Relaxed structures from a DFT study of an O vacancy holding one H in amorphous InGaZnO4 (cooled at 270 K/ps)

They can include metastable forms and reference structures, such as a clean host or a free molecule. Learned potentials proposed many of the starting structures, and made any amorphous part.

A periodic cell (Ga24HIn24O95Zn24, charge +1), relaxed in r2SCAN:
168
Lattice="12.8664 0 0 0 12.8664 0 0 0 12.8664" pbc="T T T"
Zn 2.525 5.49 0.043
O 4.026 6.621 0.102
O 0.889 6.569 0.356
O 6.736 6.928 0.416
Zn 9.648 10.73 0.645
O 11.744 4.419 0.776
Ga 3.299 9.121 1.011
Zn 10.626 0.617 1.13
Zn 8.939 3.069 1.058
O 5.079 1.191 1.174
Zn 7.845 8.326 1.154
O 8.111 11.714 1.228
Zn 3.76 12.649 1.15
H 0.831 6.793 1.303
O 3.987 10.815 1.308
Ga 0.207 3.303 1.434
O 5.22 4.064 1.427
O 1.984 4.156 1.412
O 12.442 1.487 1.494
In 3.553 2.693 1.454
Ga 10.591 5.846 1.479
In 0.177 10.138 1.551
O 2.257 1.016 1.718
O 7.857 1.609 1.736
Zn 5.108 6.395 1.864
O 1.712 8.768 1.948
O 10.972 9.997 2.076
O 9.211 4.682 2.176
O 4.44 8.35 2.246
Zn 6.195 2.338 2.274
O 10.164 0.182 2.948
Zn 7.905 12.668 2.902
O 11.15 6.814 3.024
O 8.207 8.539 3.01
O 0.391 11.642 3.088
In 0.794 0.928 3.245
O 3.699 5.839 3.236
In 4.924 10.326 3.157
Ga 2.172 4.654 3.272
Zn 11.303 11.582 3.347
O 0.539 3.355 3.395
Ga 7.878 4.905 3.429
O 6.576 6.267 3.362
O 1.163 6.21 3.466
In 10.211 8.685 3.574
O 6.07 11.954 3.574
O 3.45 3.219 3.697
O 6.661 3.471 3.727
In 2.705 7.788 3.678
Zn 4.993 4.621 4.066
Ga 6.954 7.896 4.248
O 3.13 10.086 4.337
Ga 12.469 6.661 4.354
Zn 1.657 11.221 4.608
O 8.058 0.628 4.705
O 5.665 9.082 4.688
O 2.171 0.428 4.824
In 10.095 1.19 4.808
O 12.257 1.198 4.827
O 10.68 10.475 4.768
O 0.126 8.37 4.93
Zn 3.567 1.808 5.091
O 10.554 3.203 5.07
Ga 12.446 3.299 5.06
Zn 7.118 2.315 5.208
O 8.371 5.002 5.171
O 12.378 5.209 5.578
O 10.52 7.994 5.578
In 6.322 12.222 5.627
O 5.465 1.316 5.681
O 3.028 7.666 5.73
O 5.544 4.889 5.941
O 7.596 7.537 5.974
Ga 11.753 9.531 6.063
O 7.696 10.761 6.113
Zn 9.471 11.313 6.104
In 4.121 9.42 6.192
O 0.379 11.321 6.179
In 0.737 0.603 6.42
O 0.882 2.763 6.37
Ga 9.467 4.035 6.402
Ga 7.102 5.79 6.475
Zn 1.341 7.891 6.525
O 9.895 0.319 6.811
O 8.22 2.694 6.811
O 3.578 2.626 6.931
Ga 9.488 7.293 6.882
O 4.706 11.448 6.87
Ga 4.545 4.285 7.327
Ga 12.296 5.347 7.443
O 8.759 5.604 7.449
O 10.71 10.539 7.418
O 0.029 9.093 7.514
In 7.335 9.408 7.566
O 10.839 3.966 7.726
In 5.288 1.486 7.78
Ga 1.952 3.253 7.842
O 5.41 8.808 7.785
O 2.679 9.831 7.783
Ga 8.618 1.226 7.876
O 0.758 6.632 7.908
Ga 1.008 10.693 7.889
O 7.043 0.25 7.997
O 2.973 4.824 8.026
O 11.024 6.656 8.02
Zn 11.151 12.352 8.106
O 1.922 12.451 8.081
O 12.372 1.072 8.212
O 6.159 6.028 8.25
O 8.941 8.334 8.275
Ga 3.699 11.672 8.448
O 5.61 3.396 8.591
O 0.355 4.137 8.643
Ga 11.867 2.801 8.73
Ga 5.339 7.502 9.017
O 4.46 0.362 9.232
In 12.26 7.947 9.166
Zn 9.836 10.028 9.154
Ga 6.614 4.676 9.442
In 9.7 5.738 9.45
In 2.013 5.96 9.422
Zn 1.097 0.583 9.53
O 2.087 2.279 9.499
O 7.854 10.336 9.509
O 9.141 1.325 9.628
O 3.647 7.249 9.635
Zn 7.039 12.069 9.687
O 8.322 4.228 9.773
In 2.674 9.081 9.812
O 0.836 10.413 9.794
O 10.733 11.76 9.891
O 3.723 10.816 10.118
O 1.08 7.659 10.432
O 11.005 9.021 10.419
O 11.357 2.833 10.492
O 6.051 8.096 10.637
O 11.442 6.039 10.741
Zn 7.883 8.838 10.84
Zn 8.45 2.676 10.926
O 8.805 6.989 10.927
O 12.851 0.236 11.016
In 10.738 0.728 10.966
O 5.778 5.255 11.009
Ga 2.241 3.055 11.145
In 4.783 0.815 11.243
O 1.723 4.86 11.169
In 12.185 10.866 11.245
O 6.353 12.253 11.448
O 6.576 2.003 11.463
In 12.35 4.358 11.554
Zn 2.59 11.159 11.679
Ga 5.448 6.905 11.878
O 3.838 2.819 12.006
O 3.005 0.132 12.094
In 10.558 7.694 12.132
O 2.617 9.096 12.15
Ga 1.019 8.11 12.223
O 0.822 2.721 12.349
Zn 8.127 5.862 12.306
In 5.862 3.698 12.391
O 9.505 1.534 12.528
O 8.013 4.022 12.527
O 12.362 9.021 12.647
O 8.893 9.121 12.619
O 10.934 11.986 12.698
O 0.936 11.322 12.847
In 7.49 0.406 12.865
In 0.942 0.586 12.855

A periodic cell (Ga24HIn24O95Zn24, charge +1), relaxed in HSE06:
168
Lattice="12.8664 0 0 0 12.8664 0 0 0 12.8664" pbc="T T T"
In 7.511 0.406 -0.001
Zn 2.516 5.489 0.025
O 4.052 6.569 0.083
O 0.931 6.622 0.351
O 6.744 6.937 0.411
Zn 9.65 10.721 0.659
O 11.771 4.436 0.769
Ga 3.266 9.189 1.02
Zn 10.635 0.6 1.124
O 5.054 1.185 1.146
Zn 8.923 3.078 1.054
Zn 3.729 12.642 1.108
Zn 7.859 8.315 1.171
O 8.121 11.725 1.228
H 0.886 6.868 1.288
In 3.547 2.685 1.444
Ga 0.216 3.304 1.431
O 5.223 4.02 1.407
O 1.99 4.151 1.404
O 3.995 10.835 1.367
O 12.449 1.493 1.486
Ga 10.62 5.85 1.501
In 0.168 10.152 1.549
O 2.241 1.025 1.697
O 7.854 1.606 1.724
Zn 5.101 6.422 1.854
O 1.698 8.804 1.971
O 10.983 9.985 2.092
Zn 6.194 2.349 2.237
O 9.219 4.695 2.175
O 4.397 8.357 2.232
Zn 7.885 12.654 2.906
O 10.194 0.177 2.952
O 11.18 6.822 3.045
O 8.226 8.526 3.028
O 0.394 11.643 3.098
In 0.793 0.918 3.234
O 3.712 5.824 3.215
In 4.902 10.323 3.189
Ga 2.182 4.652 3.258
O 0.544 3.365 3.386
Ga 7.884 4.903 3.432
O 6.588 6.266 3.354
Zn 11.311 11.564 3.372
O 1.19 6.219 3.477
In 10.223 8.675 3.589
O 6.065 11.931 3.607
O 3.451 3.214 3.688
O 6.674 3.463 3.719
In 2.738 7.77 3.667
Zn 5.002 4.614 4.055
Ga 6.96 7.887 4.254
Ga 12.507 6.664 4.374
O 3.136 10.1 4.378
Zn 1.648 11.222 4.632
O 8.075 0.609 4.701
O 5.655 9.059 4.678
O 2.161 0.44 4.819
In 10.103 1.194 4.789
O 12.266 1.206 4.813
O 10.672 10.457 4.781
Ga 12.453 3.292 5.049
O 0.091 8.354 5.033
Zn 3.558 1.818 5.101
O 10.558 3.194 5.059
Zn 7.123 2.285 5.189
O 8.378 4.995 5.171
O 12.389 5.199 5.571
O 10.461 8.003 5.599
In 6.28 12.207 5.642
O 5.469 1.297 5.709
O 3.035 7.646 5.694
O 5.539 4.892 5.938
O 7.583 7.518 5.977
Ga 11.679 9.49 6.123
Zn 9.426 11.326 6.067
In 4.116 9.382 6.203
O 7.648 10.777 6.165
O 0.389 11.349 6.233
In 0.732 0.601 6.408
O 0.891 2.75 6.365
Ga 9.469 4.019 6.396
Ga 7.101 5.773 6.467
Zn 1.38 7.978 6.592
O 9.892 0.328 6.787
O 8.219 2.683 6.801
O 3.594 2.64 6.936
Ga 9.449 7.275 6.894
O 4.661 11.418 6.89
Ga 4.542 4.303 7.325
Ga 12.297 5.349 7.427
O 10.616 10.547 7.405
O 8.749 5.581 7.452
O 12.785 9.152 7.619
In 7.336 9.413 7.604
O 10.851 3.948 7.697
O 2.539 9.589 7.716
In 5.331 1.53 7.794
Ga 1.956 3.256 7.831
O 5.416 8.801 7.792
Ga 8.626 1.223 7.865
O 0.745 6.651 7.912
Ga 1.024 10.68 7.925
O 7.045 0.266 8.027
O 2.97 4.828 8.027
O 11.008 6.632 8.021
Zn 11.135 12.344 8.077
O 1.957 12.418 8.097
O 12.379 1.066 8.196
O 6.162 6.025 8.244
O 8.912 8.307 8.293
Ga 3.744 11.777 8.467
O 5.622 3.425 8.579
O 0.357 4.144 8.611
Ga 11.881 2.803 8.71
Ga 5.349 7.489 9.015
In 12.237 7.889 9.191
Zn 9.848 10.022 9.161
O 4.482 0.436 9.253
Ga 6.634 4.687 9.437
In 2.008 5.968 9.408
Zn 1.081 0.585 9.515
O 2.061 2.286 9.485
In 9.696 5.743 9.457
O 7.87 10.332 9.528
O 9.161 1.324 9.613
O 3.664 7.22 9.648
Zn 7.067 12.07 9.71
O 8.334 4.235 9.782
In 2.718 9.055 9.776
O 0.937 10.505 9.888
O 10.769 11.766 9.88
O 3.75 10.794 10.027
O 1.098 7.688 10.41
O 11.017 9.017 10.425
O 11.38 2.836 10.472
O 6.061 8.08 10.632
O 11.452 6.036 10.734
Zn 8.447 2.667 10.921
O 8.829 6.979 10.942
Zn 7.888 8.825 10.856
O 12.845 0.259 11.023
In 10.745 0.731 10.952
O 5.805 5.252 11.005
Ga 2.233 3.058 11.128
O 1.709 4.862 11.144
In 4.789 0.819 11.28
In 12.173 10.871 11.254
O 6.574 2.007 11.468
In 12.346 4.352 11.547
Zn 2.452 11.18 11.508
O 6.363 12.274 11.462
Ga 5.46 6.896 11.874
O 3.828 2.814 11.986
O 2.989 0.099 12.05
In 10.565 7.699 12.145
O 2.622 9.133 12.146
Ga 1.032 8.147 12.194
O 0.825 2.731 12.341
Zn 8.136 5.859 12.325
In 5.853 3.699 12.372
O 9.508 1.523 12.512
O 8 4.02 12.528
O 12.368 9.03 12.641
O 8.903 9.11 12.632
O 10.915 11.978 12.681
In 0.94 0.598 12.846
O 0.902 11.345 12.859

A periodic cell (Ga24HIn24O95Zn24, charge +1), relaxed in r2SCAN:
168
Lattice="12.8664 0 0 0 12.8664 0 0 0 12.8664" pbc="T T T"
In 7.448 0.26 -0.001
O 4.015 6.867 0.031
O 0.833 11.392 0.016
Zn 2.576 5.6 0.075
O 6.79 7.039 0.407
O 1.112 6.809 0.525
Zn 7.948 5.58 0.576
Zn 9.669 10.763 0.627
O 12.086 4.693 0.821
Ga 3.196 9.064 0.955
Zn 8.608 2.903 1.083
Zn 7.794 8.565 1.065
Zn 3.572 12.609 1.105
Zn 10.596 0.636 1.169
O 4.928 1.134 1.251
Ga 0.281 3.263 1.316
O 4.98 4.379 1.273
O 3.966 10.783 1.255
O 8.01 11.497 1.268
O 1.999 4.184 1.415
O 12.354 1.532 1.463
In 3.603 2.741 1.519
In 0.116 10.141 1.507
O 2.167 1.082 1.693
Ga 12.711 6.252 1.706
O 7.682 1.382 1.778
Zn 4.881 6.388 1.861
O 8.694 4.61 2.066
O 1.693 8.959 2.12
O 10.906 10.058 2.066
O 4.339 8.347 2.276
O 11.44 7.126 2.683
Zn 6.032 1.374 2.82
O 8.145 8.485 2.928
Zn 8.081 12.555 2.907
O 10.13 0.118 2.999
In 4.906 10.412 3.089
O 0.329 11.676 3.089
In 0.706 0.969 3.222
Ga 2.032 4.61 3.291
O 3.449 5.876 3.338
O 0.492 3.3 3.39
Ga 7.505 4.687 3.415
O 0.814 6.088 3.352
O 6.351 6.194 3.357
Zn 11.274 11.515 3.42
In 10.16 8.634 3.465
O 5.939 12.212 3.528
O 6.302 3.226 3.624
O 3.343 3.218 3.719
In 2.639 7.882 3.676
Zn 4.809 4.599 4.066
Ga 6.85 7.844 4.132
O 3.2 10.197 4.349
Ga 12.174 6.721 4.481
Zn 1.731 11.325 4.477
O 5.733 9.21 4.61
O 7.994 0.721 4.661
O 2.123 0.471 4.781
O 10.709 10.264 4.81
In 10.037 1.193 4.86
O 12.194 1.179 4.857
Zn 3.521 1.81 5.097
O 10.492 3.218 5.053
Ga 12.392 3.298 5.059
O 10.401 7.24 5.072
O 0.071 8.352 5.069
O 8.043 4.67 5.164
Zn 7.054 2.452 5.263
O 12.361 5.176 5.6
In 6.361 12.305 5.626
O 5.425 1.358 5.703
O 3.022 7.758 5.702
O 7.512 7.459 5.839
O 5.385 4.924 5.926
O 7.769 10.841 5.947
Ga 12.11 9.859 6.047
O 0.536 11.292 6.118
In 4.141 9.502 6.161
Zn 9.56 11.247 6.183
In 0.74 0.624 6.414
O 0.814 2.786 6.378
Ga 9.395 3.977 6.398
Ga 7.015 5.752 6.431
Zn 1.362 7.845 6.55
Ga 9.631 7.185 6.707
O 9.834 0.334 6.84
O 3.463 2.565 6.936
O 8.157 2.661 6.871
O 4.785 11.489 6.862
Ga 4.389 4.227 7.25
In 7.37 9.325 7.244
O 8.77 5.609 7.308
O 10.999 10.769 7.377
Ga 12.247 5.282 7.457
O 9.262 8.67 7.637
O 0.194 9.176 7.572
O 10.771 3.903 7.742
O 5.471 8.809 7.685
In 5.243 1.489 7.798
Ga 8.572 1.222 7.937
Ga 1.85 3.242 7.874
O 2.839 4.833 7.928
O 0.71 6.589 7.861
O 2.82 9.926 7.862
O 7.006 0.235 8.026
Ga 1.139 10.752 7.995
O 1.947 12.514 8.046
O 10.992 6.601 8.073
O 12.409 1.131 8.211
O 6.254 6.061 8.226
Zn 11.157 12.527 8.184
Ga 3.767 11.648 8.459
O 5.419 3.42 8.573
O 0.269 4.153 8.721
Ga 11.799 2.797 8.819
Ga 5.397 7.522 8.94
Zn 9.869 10.139 8.963
In 12.301 7.939 9.067
O 4.42 0.372 9.238
O 7.869 10.228 9.286
In 9.522 5.573 9.387
In 2.036 5.995 9.394
Zn 1.117 0.6 9.547
O 2.057 2.318 9.525
Ga 6.422 4.673 9.452
O 3.707 7.228 9.492
O 9.171 1.432 9.645
O 8.095 4.1 9.604
Zn 6.985 11.912 9.624
In 2.88 9.082 9.914
O 0.996 10.645 9.907
O 10.621 11.849 9.902
O 1.219 7.812 10.214
O 11.125 9.23 10.159
O 3.861 10.848 10.17
O 11.472 2.759 10.607
O 8.946 7.169 10.617
O 6.045 8.086 10.594
H 10.549 4.905 10.706
Zn 7.858 8.805 10.66
Zn 8.295 2.68 10.905
O 12.808 0.254 10.992
In 10.679 0.778 11.04
O 5.584 5.22 11.002
Ga 2.232 3.107 11.17
O 1.755 4.927 11.178
In 12.173 10.966 11.197
In 4.74 0.7 11.26
O 12.097 6.676 11.323
O 6.366 12.14 11.403
O 6.497 1.898 11.531
In 12.292 4.538 11.515
Zn 2.384 11.143 11.564
In 10.509 7.985 11.751
Ga 5.522 6.879 11.867
O 2.922 0.076 12.048
O 3.805 2.73 12.013
Ga 0.738 7.943 12.014
O 2.397 9.129 12.15
O 0.812 2.746 12.345
In 5.762 3.638 12.394
O 7.899 3.971 12.451
O 8.925 9.169 12.517
O 9.384 1.475 12.614
O 12.247 9.104 12.584
O 10.887 12.044 12.694
In 0.895 0.625 12.823

A periodic cell (Ga24HIn24O95Zn24, charge +1), relaxed in HSE06:
168
Lattice="12.8664 0 0 0 12.8664 0 0 0 12.8664" pbc="T T T"
Zn 2.37 5.678 0.136
O 3.915 6.908 0.076
O 0.536 6.55 0.225
O 10.22 6.651 0.334
Zn 8.516 5.667 0.445
O 6.798 6.863 0.428
Zn 9.665 10.746 0.619
O 11.882 4.366 0.72
Ga 3.335 8.889 0.904
Zn 7.797 8.403 1.043
Zn 10.651 0.599 1.145
Zn 8.684 2.938 1.104
O 3.924 10.738 1.138
Ga 11.791 6.174 1.174
O 8.08 11.596 1.248
Zn 3.666 12.641 1.178
O 4.937 1.201 1.305
O 5.013 4.353 1.264
O 12.431 1.462 1.438
Ga 0.288 3.231 1.39
O 1.956 4.215 1.434
In 3.605 2.792 1.515
In 0.213 10.107 1.501
O 2.198 1.094 1.712
O 7.709 1.431 1.751
Zn 5.043 6.344 1.857
O 1.741 8.731 1.919
O 10.985 9.971 2.022
O 8.789 4.584 2.123
O 4.474 8.365 2.278
Zn 6.084 1.457 2.812
O 11.546 6.967 2.776
O 8.21 8.47 2.906
Zn 8.11 12.608 2.883
O 10.18 0.118 2.995
In 4.905 10.388 3.037
O 0.364 11.631 3.048
In 0.724 0.94 3.215
O 3.587 5.856 3.192
Ga 2.062 4.669 3.321
Zn 11.283 11.467 3.347
O 0.463 3.33 3.379
Ga 7.57 4.71 3.415
O 6.432 6.214 3.407
In 10.237 8.54 3.414
O 5.915 12.187 3.486
In 2.657 7.756 3.633
O 3.332 3.247 3.724
O 6.337 3.264 3.65
O 1.144 6.174 3.833
Zn 4.843 4.606 4.072
Ga 6.898 7.888 4.124
O 3.217 10.214 4.289
Ga 12.31 6.685 4.473
Zn 1.762 11.343 4.48
O 7.998 0.726 4.637
O 5.78 9.252 4.6
O 2.131 0.486 4.779
O 12.214 1.182 4.83
O 10.676 10.265 4.751
In 10.05 1.168 4.859
O 0.08 8.421 4.961
Zn 3.522 1.85 5.107
O 10.5 3.165 5.139
Ga 12.395 3.302 5.055
O 10.479 7.294 5.096
O 8.051 4.673 5.19
Zn 7.068 2.455 5.285
O 12.262 5.145 5.63
In 6.324 12.289 5.562
O 5.434 1.347 5.712
O 3.085 7.795 5.653
O 7.54 7.477 5.839
O 5.377 4.941 5.947
Ga 12.098 9.854 5.938
O 7.732 10.882 6.025
In 4.161 9.522 6.119
O 0.497 11.341 6.06
Zn 9.552 11.192 6.155
In 0.737 0.652 6.392
O 0.845 2.785 6.36
Ga 9.384 3.994 6.416
Ga 6.989 5.778 6.424
Zn 1.386 7.81 6.423
Ga 9.531 7.251 6.616
O 9.82 0.301 6.822
O 8.174 2.659 6.895
O 4.788 11.493 6.871
O 3.504 2.596 6.954
Ga 4.438 4.248 7.316
O 8.742 5.663 7.292
In 7.32 9.372 7.306
O 11.008 10.713 7.349
O 0.239 9.165 7.404
Ga 12.23 5.331 7.465
O 9.207 8.688 7.639
O 5.443 8.787 7.685
In 5.25 1.474 7.803
O 10.7 3.996 7.836
O 0.718 6.623 7.818
O 2.804 9.982 7.799
Ga 8.572 1.2 7.932
Ga 1.875 3.257 7.859
Ga 1.112 10.777 7.856
O 2.885 4.822 8.02
O 1.904 12.524 8.038
O 6.998 0.26 8.071
O 10.997 6.663 8.077
Zn 11.153 12.489 8.138
O 12.373 1.141 8.179
O 6.165 6.067 8.253
Ga 3.741 11.641 8.469
O 5.522 3.406 8.573
O 0.268 4.139 8.661
Ga 11.773 2.807 8.762
In 12.288 8.101 8.918
Ga 5.262 7.53 8.965
Zn 9.841 10.129 8.972
O 4.418 0.359 9.251
In 9.526 5.701 9.293
O 7.836 10.248 9.311
In 1.952 5.992 9.396
O 3.52 7.342 9.436
Zn 1.099 0.641 9.523
O 2.06 2.332 9.517
Ga 6.467 4.699 9.479
O 9.167 1.394 9.645
O 8.185 4.224 9.678
O 0.825 10.428 9.713
Zn 6.977 11.947 9.654
In 2.599 9.136 9.835
O 10.681 11.813 9.879
O 11.079 9.165 10.172
O 3.738 10.8 10.169
O 0.916 7.639 10.338
O 11.379 2.743 10.54
O 8.931 7.204 10.533
O 5.95 8.026 10.625
H 11.471 5.589 10.698
Zn 7.729 8.819 10.675
Zn 8.393 2.717 10.907
O 12.845 0.235 10.997
In 10.689 0.723 11.015
O 5.574 5.192 11.022
Ga 2.344 3.102 11.156
O 1.783 4.892 11.167
In 12.242 10.959 11.183
In 4.788 0.806 11.254
O 6.348 12.208 11.426
O 6.577 1.949 11.55
In 12.426 4.268 11.508
In 10.35 8.104 11.792
Ga 5.504 6.817 11.933
Zn 2.757 11.088 11.868
O 3.904 2.745 11.99
O 3.023 0.111 12.108
Ga 0.829 8.071 12.141
O 2.438 9.047 12.101
O 0.904 2.705 12.322
In 5.917 3.681 12.461
O 8.031 4.002 12.454
O 12.241 9.111 12.532
O 8.73 9.267 12.467
O 9.451 1.435 12.603
O 10.94 11.984 12.672
In 7.503 0.308 12.847
In 0.983 0.581 12.814
O 0.94 11.331 12.843
